Relaxed structures: amorphous SiO2/HfO2 with an oxide layer of 75% Te and 25% Mo

Each slab has the added oxide between SiO2 below and HfO2 above. Learned potentials melted, quenched and relaxed it. DFT then relaxed only its middle, for up to 12 steps.

A slab (Hf24Mo2O114Si24Te6), relaxed in r2SCAN:
170
Lattice="10.5 0 0 0 10.5 0 0 0 30" pbc="T T F"
O 7.487 4.775 5.122
O 4.785 4.361 5.231
O 6.222 2.207 5.394
O 2.153 3.563 5.591
O 9.976 4.324 5.555
O 9.567 6.902 5.587
Si 6.265 3.812 5.68
O 1.538 8.068 5.807
O 0.274 1.742 5.881
Si 8.825 5.439 5.885
O 8.296 1.01 6.047
O 9.984 9.557 5.976
O 6.051 10.086 5.954
Si 0.625 3.317 6.125
Si 3.409 4.463 6.114
O 2.889 5.972 6.136
O 4.306 8.141 6.211
Si 10.488 8.053 6.325
Si 6.728 1.001 6.378
Si 9.77 0.587 6.468
Si 2.859 7.511 6.575
Si 5.507 8.925 6.957
O 6.395 3.799 7.3
O 8.242 5.737 7.371
O 6.797 7.999 7.395
O 3.838 4.085 7.648
O 0.604 3.731 7.679
O 6.477 1.127 8.005
O 0.049 7.833 7.976
O 9.853 0.628 8.075
Si 7.15 6.618 8.188
O 2.609 7.785 8.159
Si 5.287 4.387 8.31
O 4.895 9.647 8.275
O 5.663 5.964 8.376
Si 1.263 8.087 9.025
Si 5.79 0.201 9.127
Si 0.748 3.483 9.268
Si 0.241 0.521 9.419
O 1.16 9.665 9.477
O 1.095 1.903 9.57
O 7.706 7.031 9.611
O 5.232 3.84 9.827
O 9.816 3.876 9.896
O 1.866 4.502 9.919
O 7.054 10.129 9.992
O 4.696 0.927 10.069
O 1.174 7.051 10.287
O 9.629 0.47 10.59
O 7.586 3.817 10.836
Si 1.51 5.636 11.049
Si 8.314 10.17 11.025
Si 6.053 3.768 11.231
Si 7.963 7.224 11.171
Si 9.099 4.353 11.291
O 8.744 8.633 11.35
Si 4.691 1.127 11.668
O 8.706 5.915 11.666
O 0.326 4.914 11.911
O 5.601 2.407 11.994
O 6.62 7.389 12.086
O 2.615 5.917 12.196
O 5.68 4.954 12.278
O 5.218 10.206 12.278
O 7.825 0.411 12.402
O 3.22 1.346 12.359
O 9.168 3.346 12.638
Si 5.913 6.319 13.086
O 4.507 6.969 13.547
Te 6.621 9.984 13.555
Te 0.148 3.688 13.746
Si 3.121 6.156 13.718
O 0.908 1.03 14.04
Mo 2.624 0.94 14.095
O 3.423 4.672 14.388
O 10.035 5.412 14.36
O 6.737 6.133 14.475
O 3.056 9.878 14.576
O 5.954 0.765 14.663
O 2.13 6.95 14.717
O 8.885 10.401 15.025
O 9.525 2.845 15.162
O 3.195 2.152 15.33
O 8.76 7.299 15.645
Si 7.138 6.888 15.861
Mo 9.347 1.211 16.039
O 1.298 4.118 16.063
O 6.101 8.115 16.143
Te 3.109 3.996 16.172
Te 9.665 5.694 16.225
Te 2.411 7.612 16.601
Te 6.186 9.989 16.839
O 3.626 6.196 16.898
O 0.277 0.829 16.985
O 0.679 6.718 16.991
O 7.94 1.326 17.122
O 7.362 5.864 17.084
O 4.437 10.332 17.329
O 2.362 7.506 18.71
O 6.601 9.746 18.703
O 2.363 2.21 18.766
O 9.436 4.923 18.918
O 5.817 7.294 18.942
O 9.3 7.365 18.931
O 5.85 1.828 18.997
O 9.422 2.202 18.983
O 5.734 4.77 18.989
O 2.311 4.977 18.979
O 2.27 10.19 18.966
O 9.416 10.184 19.042
Hf 3.943 0.981 19.139
Hf 0.605 0.971 19.236
Hf 4.136 6.127 19.249
Hf 7.566 6.157 19.216
Hf 7.767 1.015 19.329
Hf 0.567 6.222 19.283
Hf 2.348 3.562 20.438
Hf 5.897 8.707 20.45
Hf 2.36 8.841 20.44
Hf 9.339 8.78 20.45
Hf 5.824 3.428 20.459
Hf 9.393 3.586 20.459
O 0.668 2.42 20.708
O 4.037 2.398 20.664
O 7.635 2.445 20.748
O 4.048 7.637 20.655
O 7.588 7.631 20.72
O 0.659 7.677 20.656
O 4.222 10.18 20.723
O 4.078 4.93 20.92
O 7.619 4.934 20.858
O 0.593 4.966 20.914
O 0.637 10.201 20.925
O 7.585 10.188 20.931
O 2.366 3.798 22.572
O 5.868 3.794 22.571
O 9.363 3.796 22.57
O 2.37 9.047 22.576
O 5.864 9.046 22.57
O 9.365 9.045 22.573
O 2.366 1.075 22.768
O 5.864 1.074 22.769
O 9.365 1.072 22.767
O 2.366 6.325 22.767
O 5.866 6.323 22.765
O 9.366 6.324 22.767
Hf 0.615 5.213 23.054
Hf 4.116 5.211 23.053
Hf 7.615 5.211 23.053
Hf 0.615 10.462 23.058
Hf 4.115 10.46 23.058
Hf 7.613 10.461 23.055
Hf 2.365 2.548 24.157
Hf 5.865 2.548 24.158
Hf 9.364 2.549 24.155
Hf 2.367 7.796 24.159
Hf 5.866 7.798 24.155
Hf 9.366 7.798 24.158
O 0.613 3.844 24.528
O 4.117 3.843 24.529
O 7.615 3.845 24.531
O 0.615 9.093 24.533
O 4.119 9.092 24.535
O 7.613 9.094 24.529
O 0.615 1.403 24.582
O 4.114 1.401 24.584
O 7.616 1.402 24.579
O 4.117 6.65 24.58
O 0.617 6.652 24.581
O 7.616 6.652 24.579

A slab (Hf24Mo2O114Si24Te6), relaxed in r2SCAN:
170
Lattice="10.5 0 0 0 10.5 0 0 0 30" pbc="T T F"
O 8.751 1.072 5.121
O 0.899 1.515 5.237
O 9.747 3.645 5.328
O 7.981 8.925 5.398
O 6.188 0.344 5.598
O 9.071 6.394 5.604
O 3.649 1.097 5.652
Si 9.928 2.061 5.708
Si 7.746 10.481 5.838
O 7.373 4.471 5.977
Si 8.949 4.845 6.11
Si 2.13 1.106 6.236
Si 8.864 7.868 6.279
O 10.311 8.581 6.359
Si 5.07 1.144 6.451
O 5.533 2.681 6.617
O 1.906 10.106 6.812
Si 6.373 3.944 7.127
O 9.815 1.931 7.337
O 8.029 0.079 7.443
O 2.064 2.247 7.369
O 5.334 5.141 7.468
Si 0.784 9.171 7.496
O 9.45 4.824 7.667
O 8.181 7.773 7.764
O 4.922 0.519 7.951
O 1.421 7.861 8.181
Si 9.256 0.728 8.276
O 7.304 3.575 8.421
O 10.433 10.126 8.508
O 3.167 4.187 8.618
Si 4.35 5.271 8.737
Si 2.384 2.801 8.832
O 3.718 6.763 8.816
Si 8.523 4.436 9.022
Si 8.009 7.445 9.307
Si 2.389 7.467 9.427
Si 4.866 1.086 9.487
O 3.441 1.85 9.621
O 8.198 5.879 9.623
O 8.934 1.019 9.808
O 1.089 3.04 9.76
O 6.159 1.949 9.937
O 6.589 7.844 9.974
O 5.152 4.989 10.109
O 9.175 8.248 10.076
O 2.806 8.748 10.322
O 8.542 3.482 10.367
O 1.554 6.485 10.41
O 4.851 10.371 10.52
Si 7.234 2.619 10.973
Si 0.786 3.282 11.347
Si 3.893 9.399 11.349
Si 9.316 0.963 11.401
O 0.033 4.724 11.53
Si 6.377 7.723 11.606
Si 5.521 4.916 11.683
Si 9.217 8.48 11.674
O 10.484 1.978 11.834
Si 0.762 6.157 11.785
O 6.391 3.592 11.936
O 4.902 8.276 11.938
O 9.755 9.991 11.919
O 7.897 1.503 11.975
O 6.413 6.189 12.089
O 2.127 3.405 12.246
O 10.239 7.34 12.229
O 7.71 8.399 12.26
O 3.12 10.17 12.548
O 4.223 4.891 12.609
O 1.825 5.916 12.996
Si 2.769 4.58 13.18
Te 1.823 9.294 13.763
O 0.946 0.24 14.457
O 6.014 8.504 14.543
O 2.768 4.077 14.716
O 0.05 8.156 15.049
O 3.086 8.984 15.134
O 4.454 6.068 15.315
Te 6.813 0.822 15.632
Mo 5.718 7.325 15.75
Te 0.04 3.843 15.794
O 9.985 1.956 16.042
O 7.136 6.457 15.998
O 0.593 5.784 16.24
O 7.114 2.576 16.357
O 5.132 0.529 16.491
Te 3.282 4.798 16.483
Mo 0.069 7.45 16.616
O 2.146 0.738 16.732
O 7.983 10.424 16.678
Te 0.303 0.427 16.768
O 9.016 4.302 16.799
O 4.582 3.558 16.897
Hf 3.596 9.889 16.862
O 1.509 3.485 16.982
O 8.94 7.849 17.163
O 5.053 8.273 17.255
O 1.434 8.413 17.37
Te 8.111 2.941 18.011
O 0.35 1.246 18.598
O 6.853 4.208 18.616
O 6.461 1.681 18.871
O 3.151 4.365 18.864
O 3.355 9.554 18.855
O 3.348 1.787 19.014
Hf 4.927 3.071 18.97
O 10.466 6.789 18.969
O 6.747 6.856 19.043
O 10.291 3.917 19.114
Hf 1.556 3.072 19.211
O 3.322 7.074 19.193
Hf 8.52 7.959 19.191
Hf 5.15 8.182 19.433
Hf 1.547 8.193 19.507
O 10.033 9.288 19.528
O 7.118 9.357 19.492
Hf 3.348 0.424 20.516
Hf 6.681 0.539 20.514
Hf 10.429 0.459 20.523
O 5.07 4.413 20.503
Hf 10.255 5.362 20.529
Hf 6.857 5.45 20.542
Hf 3.294 5.582 20.555
O 5.002 9.724 20.744
O 1.599 4.407 20.808
O 8.485 4.443 20.849
O 1.664 9.732 20.788
O 8.582 1.234 20.9
O 1.517 1.761 20.93
O 5.017 1.756 21.002
O 5.084 6.924 21.04
O 8.596 6.988 20.956
O 1.55 6.922 21.052
O 3.308 0.524 22.662
O 6.812 0.522 22.662
O 10.306 0.529 22.664
O 3.306 5.772 22.666
O 6.807 5.773 22.664
O 10.314 5.779 22.669
O 3.309 3.05 22.858
O 6.811 3.049 22.858
O 10.309 3.057 22.855
O 3.309 8.299 22.86
O 6.811 8.299 22.859
O 10.311 8.305 22.858
Hf 1.557 1.938 23.144
Hf 5.059 1.936 23.145
Hf 8.561 1.937 23.147
Hf 5.059 7.186 23.149
Hf 8.561 7.188 23.148
Hf 1.559 7.186 23.152
Hf 3.308 4.521 24.249
Hf 6.81 4.521 24.247
Hf 10.31 4.523 24.25
Hf 3.31 9.773 24.246
Hf 6.811 9.772 24.247
Hf 10.31 9.775 24.248
O 1.558 0.567 24.616
O 5.059 0.565 24.618
O 8.558 0.565 24.622
O 1.56 5.816 24.629
O 5.058 5.814 24.622
O 8.557 5.815 24.619
O 1.557 3.373 24.673
O 5.06 3.373 24.672
O 8.561 3.374 24.675
O 1.56 8.626 24.676
O 5.06 8.624 24.672
O 8.561 8.624 24.675

A slab (Hf24Mo2O114Si24Te6), relaxed in r2SCAN:
170
Lattice="10.5 0 0 0 10.5 0 0 0 31" pbc="T T F"
O 8.5 3.417 5.269
O 6.526 1.433 5.788
Si 7.221 2.867 6.189
O 3.839 0.305 6.357
O 5.876 3.805 6.402
Si 9.366 3.855 6.659
Si 5.399 0.698 6.754
O 9.153 5.465 6.811
O 0.466 3.497 6.879
O 6.089 9.77 7.022
O 1.533 9.385 7.209
Si 2.679 0.043 7.505
O 8.234 2.994 7.541
O 3.312 3.668 7.502
O 7.688 7.738 7.599
O 1.906 1.447 7.737
Si 4.943 3.433 7.713
Si 1.785 3.06 7.804
O 5.182 1.82 7.944
Si 8.811 6.591 7.932
O 10.291 7.312 8.124
Si 6.584 8.789 8.189
Si 1.046 8.331 8.387
O 2.461 7.602 8.831
O 5.242 8.067 8.812
O 5.672 4.279 8.892
O 3.459 9.999 8.851
O 8.081 5.749 9.13
O 7.314 9.8 9.238
O 1.367 3.552 9.3
Si 3.756 8.474 9.383
O 0.505 9.265 9.601
O 9.65 1.298 9.803
Si 6.702 5.209 9.869
Si 8.326 0.246 10.207
Si 0.521 2.281 10.226
O 1.819 1.388 10.697
O 6.077 6.515 10.688
O 3.893 8.071 10.947
O 7.173 1.044 11.05
O 7.251 4.226 11.037
Si 10.416 8.83 11.041
O 9.001 9.599 11.153
O 10.273 7.232 11.271
O 4.432 1.046 11.532
O 10.446 3.065 11.515
Si 5.397 7.765 11.538
O 5.998 9.292 11.527
Si 5.907 0.384 11.879
Si 2.933 1.595 11.906
O 0.967 9.342 12.13
O 2.894 3.161 12.303
O 1.299 5.339 12.378
Si 7.802 4.374 12.549
Si 10.462 6.233 12.547
O 9.06 5.409 12.669
O 3.958 5.474 12.806
Si 9.941 2.519 12.958
Si 2.623 4.607 13.01
O 10.152 0.919 13.071
O 8.375 2.934 13.086
O 5.574 7.449 13.123
O 2.333 0.761 13.172
Si 0.946 10.447 13.293
O 6.136 0.685 13.465
O 6.548 4.723 13.522
O 0.14 7.118 13.901
O 0.26 3.174 14.148
Te 5.303 5.981 14.281
O 2.381 4.439 14.632
O 0.732 9.623 14.657
Te 7.406 0.572 14.906
Si 0.652 8.065 15.092
Si 1.335 3.411 15.34
O 6.929 6.697 15.255
O 3.959 0.13 15.453
O 6.518 9.588 15.659
O 2.123 2.076 15.782
O 2.044 7.663 15.88
O 6.714 1.875 15.976
Te 7.861 5.328 16.273
O 10.174 7.881 16.414
O 9.665 1.46 16.582
O 0.433 3.909 16.59
O 6.174 4.597 16.723
Mo 3.332 0.988 16.75
O 4.387 2.377 17.36
Te 6.401 9.186 17.603
O 2.225 10.412 17.649
Mo 10.064 2.633 17.743
O 8.313 3.545 17.701
O 8.109 6.497 17.725
Te 1.173 7.686 17.67
Hf 6.307 2.834 17.831
O 1.389 5.896 17.928
O 7.891 10.266 17.892
O 4.983 10.425 17.96
O 1.018 1.909 18.468
O 9.294 1.922 19.433
O 6.059 4 19.532
O 10.023 7.019 19.517
O 6.514 1.528 19.555
O 10.36 4.209 19.635
Te 8.377 5.871 19.671
O 3.185 6.745 19.747
Hf 1.516 0.3 19.804
O 3.224 1.476 19.778
O 6.483 6.655 19.779
O 6.508 9.397 19.826
O 10.134 9.801 19.795
O 3.075 4.23 19.87
O 3.118 9.477 19.883
Hf 8.261 0.256 19.999
Hf 1.426 5.455 20.034
Hf 4.799 0.261 20.145
Hf 4.753 5.506 20.211
O 1.155 1.733 21.222
Hf 9.929 2.953 21.226
Hf 3.007 2.821 21.306
Hf 6.569 2.872 21.293
O 8.382 7 21.338
Hf 3.053 8.093 21.325
Hf 10.127 8.303 21.261
O 1.262 6.986 21.398
Hf 6.539 8.051 21.37
O 8.218 1.628 21.562
O 4.874 1.725 21.587
O 8.256 4.186 21.694
O 4.818 6.953 21.662
O 1.342 9.51 21.718
O 8.311 9.467 21.701
O 1.306 4.228 21.773
O 4.835 4.261 21.795
O 4.853 9.48 21.77
O 3.057 3.087 23.422
O 6.554 3.091 23.425
O 10.06 3.094 23.421
O 3.059 8.338 23.413
O 6.559 8.342 23.418
O 10.058 8.344 23.422
O 3.06 0.365 23.616
O 6.561 0.37 23.61
O 10.06 0.37 23.608
O 3.058 5.613 23.609
O 6.56 5.617 23.612
O 10.057 5.621 23.619
Hf 1.305 4.502 23.904
Hf 4.808 4.498 23.903
Hf 8.309 4.505 23.906
Hf 1.309 9.752 23.9
Hf 4.81 9.752 23.9
Hf 8.31 9.753 23.9
Hf 3.059 1.836 25.006
Hf 6.56 1.835 25.006
Hf 10.06 1.837 25.002
Hf 3.06 7.086 24.997
Hf 6.56 7.089 25.001
Hf 10.059 7.091 25.006
O 1.308 0.687 25.429
O 4.812 0.689 25.427
O 8.31 0.688 25.428
O 1.305 3.129 25.378
O 4.805 3.131 25.382
O 8.311 3.129 25.376
O 1.311 5.94 25.43
O 4.809 5.939 25.424
O 8.307 5.941 25.435
O 1.311 8.381 25.372
O 4.808 8.381 25.371
O 8.308 8.383 25.374

A slab (Hf24Mo2O114Si24Te6), relaxed in r2SCAN:
170
Lattice="10.5 0 0 0 10.5 0 0 0 30" pbc="T T F"
O 1.021 2.878 5.179
O 8.848 3.365 5.159
O 9.662 0.844 5.309
O 3.728 3.622 5.344
O 8.934 8.699 5.306
O 1.872 5.429 5.366
O 8.555 5.945 5.388
O 5.6 1.878 5.647
O 6.349 4.383 5.641
Si 10.038 2.383 5.699
Si 2.183 3.877 5.774
Si 7.954 4.515 5.905
O 3.03 7.819 5.993
Si 8.817 10.15 6.041
Si 5.149 3.364 6.093
Si 9.135 7.288 6.108
O 4.617 9.996 6.161
O 7.244 10.468 6.158
Si 1.817 6.752 6.321
O 0.26 7.228 6.285
Si 5.798 0.552 6.538
Si 4.233 8.568 6.828
O 5.679 7.827 7.023
O 10.024 2.492 7.327
O 2.139 3.711 7.395
O 8.171 4.303 7.52
O 8.223 7.359 7.467
O 9.385 9.998 7.542
O 4.959 3.397 7.72
O 2.187 6.271 7.832
O 5.723 0.973 8.12
Si 6.803 7.678 8.192
Si 9.48 3.697 8.269
O 3.749 8.803 8.342
O 1.15 9.013 8.34
O 0.044 4.913 8.371
Si 1.66 4.864 8.428
Si 10.202 9.527 8.824
Si 5.296 2.335 8.914
O 6.272 6.504 9.194
O 7.073 8.941 9.239
Si 2.456 8.816 9.271
O 9.51 8.338 9.72
O 10.332 0.296 9.819
O 6.508 2.924 9.832
O 9.278 3.159 9.762
O 2.177 4.585 9.905
O 4.08 2.092 9.98
O 2.333 7.511 10.209
O 2.597 10.065 10.276
Si 8.111 8.671 10.506
Si 6.088 6.571 10.813
Si 6.519 3.525 11.348
O 4.679 7.171 11.309
O 7.36 7.489 11.349
Si 10.014 0.244 11.409
Si 9.502 3.209 11.364
O 6.104 5.078 11.387
Si 1.853 4.506 11.493
O 8.605 9.862 11.535
Si 3.903 2.195 11.614
Si 3.089 7.25 11.629
O 0.255 4.198 11.716
O 9.805 1.737 11.938
Si 2.421 10.062 11.886
O 2.768 3.28 12.016
O 8.023 3.539 11.979
O 5.386 2.662 12.166
O 2.37 5.893 12.172
O 0.818 10.18 12.199
O 3.388 0.807 12.309
O 2.878 8.621 12.5
O 9.186 6.904 14.251
O 4.128 6.648 14.392
O 0.156 0.89 14.853
O 9.57 4.231 14.912
Te 8.076 5.465 14.93
Te 8.311 8.579 14.893
O 4.823 9.255 15.141
O 2.992 0.88 15.458
O 6.993 7.438 15.528
Te 8.059 1.795 15.581
Mo 3.809 7.657 15.71
O 2.096 8.074 15.655
O 6.48 2.81 15.897
O 7.405 0.11 16.078
Mo 1.269 1.059 16.135
Te 4.662 0.256 16.309
O 9.495 8.607 16.314
O 1.087 2.725 16.778
O 8.342 5.383 16.796
Hf 10.194 4.358 16.928
O 0.688 6.027 16.98
O 8.91 2.428 17.138
O 3.95 6.611 17.14
O 0.983 10.184 17.177
Te 5.627 4.086 17.284
Hf 0.653 7.952 17.276
O 4.254 2.814 17.441
O 3.769 9.55 17.398
O 6.875 3.645 18.668
O 9.937 4.135 18.946
O 2.102 7.946 18.85
O 10.063 8.047 18.973
O 2.229 1.002 19.132
O 2.229 4.453 19.092
O 4.761 4.719 19.05
O 4.7 0.849 19.175
O 7.434 0.905 19.207
O 9.892 0.896 19.195
Hf 3.351 6.255 19.335
O 4.64 7.949 19.338
Te 8.631 9.803 19.334
Hf 8.598 2.606 19.399
Hf 3.313 2.697 19.402
Hf 3.386 9.702 19.488
O 7.069 6.151 20.477
Hf 0.683 4.505 20.598
Hf 0.658 7.829 20.641
O 7.106 9.445 20.61
Hf 5.973 0.936 20.668
Hf 0.816 0.984 20.665
Hf 6.066 4.46 20.664
O 1.927 6.25 20.784
Hf 5.97 7.742 20.765
O 1.799 9.636 20.823
O 1.849 2.739 20.901
O 7.185 2.741 20.937
O 4.604 2.717 21.01
O 9.701 9.672 21.014
O 9.837 2.683 21.08
O 4.551 6.104 21.138
O 9.964 6.155 21.139
O 4.597 9.762 21.171
O 0.46 0.929 22.759
O 5.713 0.931 22.779
O 0.46 4.424 22.763
O 5.711 4.43 22.778
O 0.461 7.929 22.761
O 5.713 7.926 22.777
O 3.185 0.928 22.966
O 8.432 0.925 22.963
O 3.186 4.424 22.969
O 8.431 4.426 22.956
O 3.187 7.929 22.968
O 8.432 7.925 22.953
Hf 9.549 2.676 23.241
Hf 9.551 6.175 23.241
Hf 9.549 9.675 23.24
Hf 4.303 2.675 23.264
Hf 4.304 6.177 23.262
Hf 4.301 9.678 23.261
Hf 1.708 0.925 24.349
Hf 1.712 7.926 24.349
Hf 6.968 0.924 24.36
Hf 1.712 4.423 24.351
Hf 6.968 4.425 24.358
Hf 6.97 7.923 24.356
O 0.418 2.675 24.716
O 5.673 2.679 24.738
O 0.419 6.176 24.715
O 5.672 6.177 24.737
O 0.416 9.681 24.715
O 5.672 9.678 24.733
O 2.86 2.673 24.785
O 8.116 2.676 24.774
O 2.858 6.176 24.778
O 8.117 6.175 24.772
O 2.857 9.676 24.782
O 8.116 9.67 24.774

A slab (Hf24Mo2O114Si24Te6), relaxed in r2SCAN:
170
Lattice="10.5 0 0 0 10.5 0 0 0 30" pbc="T T F"
O 0.058 4.29 5.035
O 0.013 8.662 5.027
O 9.067 2.102 5.143
O 8.322 10.027 5.106
O 1.52 6.485 5.277
O 8.272 7.332 5.3
O 6.614 1.457 5.424
O 2.605 4.09 5.4
O 2.578 8.879 5.366
O 8.034 4.657 5.497
Si 9.26 3.594 5.704
Si 9.034 8.709 5.676
Si 8.101 0.973 5.779
Si 1.323 4.971 5.774
Si 1.286 8.006 5.755
O 4.821 10.1 5.79
O 4.25 2.17 5.884
O 4.728 7.453 5.921
O 4.949 4.838 6.222
Si 3.943 8.838 6.217
Si 5.319 1.043 6.28
Si 3.852 3.66 6.312
Si 8.076 6.075 6.304
Si 5.199 6.271 6.927
O 6.773 6.34 7.188
O 9.481 3.463 7.321
O 9.126 8.83 7.301
O 8.233 0.871 7.402
O 1.112 4.947 7.402
O 9.29 6.03 7.385
O 1.049 8.034 7.368
O 3.565 8.89 7.796
O 5.707 0.946 7.87
O 3.523 3.583 7.872
Si 10.117 4.784 8.025
Si 10.39 8.672 8.303
O 4.507 6.543 8.374
Si 7.152 0.854 8.621
O 1.491 1.993 8.649
O 0.231 10.141 8.867
Si 4.11 7.961 9.005
Si 2.666 3.061 9.134
O 7.634 2.276 9.359
O 9.669 4.29 9.525
O 10.266 7.647 9.556
O 5.512 8.473 9.568
Si 0.789 0.922 9.654
O 7.169 10.309 9.815
O 3.716 2.255 10.076
Si 8.935 2.898 10.121
O 2.015 4.25 10.054
O 3.081 7.933 10.22
O 10.057 1.738 10.335
Si 5.96 9.576 10.624
O 1.97 0.411 10.659
O 4.708 0.038 11.012
Si 3.42 1.035 11.099
Si 10.446 7.414 11.157
O 0.287 5.811 11.397
Si 1.676 4.89 11.527
O 8.365 3.405 11.587
Si 2.691 7.61 11.757
O 9.095 8.013 11.793
Te 7.999 5.338 11.863
O 2.782 6.007 11.939
O 1.176 8.18 11.856
O 6.632 8.887 11.894
O 3.264 1.566 12.604
O 1.671 3.717 12.631
O 8.537 0.043 12.656
O 6.343 5.573 12.651
Si 8.077 8.967 12.662
O 3.564 8.384 12.879
Te 7.15 1.276 13.386
Si 2.165 2.407 13.511
O 8.757 5.556 13.543
O 0.793 1.471 13.636
O 7.941 8.269 14.086
O 6.47 10.341 14.323
O 8.306 2.057 14.626
Hf 7.1 6.397 14.618
O 5.124 6.993 14.664
Te 3.73 8.174 14.796
O 2.857 2.604 14.934
O 2.355 6.96 15.093
O 5.639 2.263 15.163
Mo 0.215 0.7 15.258
O 6.758 4.762 15.557
O 9.253 10.195 15.568
O 1.527 10.192 15.704
Te 4.258 1.136 15.809
Hf 7.431 9.433 16.097
O 1.036 4.747 16.21
Hf 7.325 2.967 16.259
O 0.175 1.984 16.388
O 7.373 7.466 16.371
O 10.402 7.444 16.578
Mo 1.264 6.45 16.744
O 5.693 10.414 16.684
Te 4.815 5.042 17.104
O 8.903 3.748 17.154
O 4.131 1.829 17.525
O 6.129 3.915 17.83
Hf 0.245 3.638 17.872
O 5.404 6.596 17.851
O 2.546 7.059 17.868
O 7.351 1.816 17.951
O 7.572 9.43 18.116
O 1.562 2.252 18.53
O 3.603 4.534 18.548
O 0.675 5.565 18.495
Hf 7.314 7.36 18.6
Hf 5.92 0.476 18.808
O 8.109 5.577 19.017
O 9.828 0.667 19.08
Hf 7.836 3.547 19.144
O 4.44 9.692 19.088
Te 1.196 0.277 19.272
Hf 3.379 2.647 19.529
O 9.78 3.792 19.669
Hf 2.43 5.906 19.729
O 9.022 7.835 19.825
O 5.174 2.011 19.887
O 6.279 7.46 20.177
O 2.458 1.071 20.539
Hf 9.542 5.928 20.527
Hf 8.908 9.861 20.457
O 6.782 10.244 20.533
O 3.524 7.071 20.747
Hf 4.755 8.597 20.665
O 2.442 4.062 20.765
O 0.931 6.72 20.841
O 7.299 3.805 20.946
O 0.533 9.891 20.865
O 8.547 0.979 21.843
O 3.505 9.468 22.092
O 0.494 1.797 22.188
O 0.066 4.946 22.205
O 8.42 6.089 22.286
O 8.592 8.919 22.341
O 5.004 5.303 22.402
O 5.908 8.677 22.483
Hf 1.511 3.472 22.648
Hf 1.797 0.126 22.683
Hf 6.495 3.784 22.669
Hf 6.937 0.023 22.751
O 5.801 1.863 22.823
Hf 1.403 6.733 22.905
O 0.945 8.702 23.019
O 2.824 2.022 23.175
Hf 7.075 7.206 23.43
Hf 9.495 1.708 23.593
O 8.128 3.203 23.715
O 2.439 4.928 23.654
Hf 9.284 5.016 23.811
Hf 4.283 8.843 23.886
O 7.005 5.279 24.117
O 2.986 7.256 24.112
Hf 9.668 8.986 24.052
O 0.316 0.258 24.204
O 0.091 3.396 24.236
Hf 4.293 5.516 24.217
O 8.317 0.164 24.259
Hf 4.41 1.613 24.256
O 10.367 6.676 24.296
O 3.088 10.405 24.416
O 5.601 10.424 24.377
O 5.372 7.229 24.65
O 4.741 3.563 24.731
O 8.134 7.964 24.823
